Relaxed crystal structures

Rb2HfO3 (Cmcm), relaxed in r2SCAN:
{"group": "Cmcm", "cell": {"a": 10.738, "b": 7.4, "c": 5.834}, "sites": [["Rb", "8g", 0.1623, 0.1419, 0.25], ["Hf", "4c", 0, 0.5859, 0.25], ["O", "4c", 0, 0.8429, 0.25], ["O", "8e", 0.3759, 0, 0]]}

Rb2HfO3 (Pnma), relaxed in r2SCAN:
{"group": "Pnma", "cell": {"a": 5.834, "b": 10.738, "c": 7.4}, "sites": [["Rb", "8d", 0.2479, 0.4123, 0.3918], ["Hf", "4c", 0.2534, 0.25, 0.8359], ["O", "4c", 0.2608, 0.25, 0.0928], ["O", "8d", 0.0019, 0.374, 0.7523]]}

CdHfO3 (R-3), relaxed in r2SCAN:
{"group": "R-3", "cell": {"a": 5.517, "c": 14.95}, "sites": [["Cd", "6c", 0, 0, 0.3639], ["Hf", "6c", 0, 0, 0.1503], ["O", "18f", 0.3125, 0.0301, 0.2432]]}
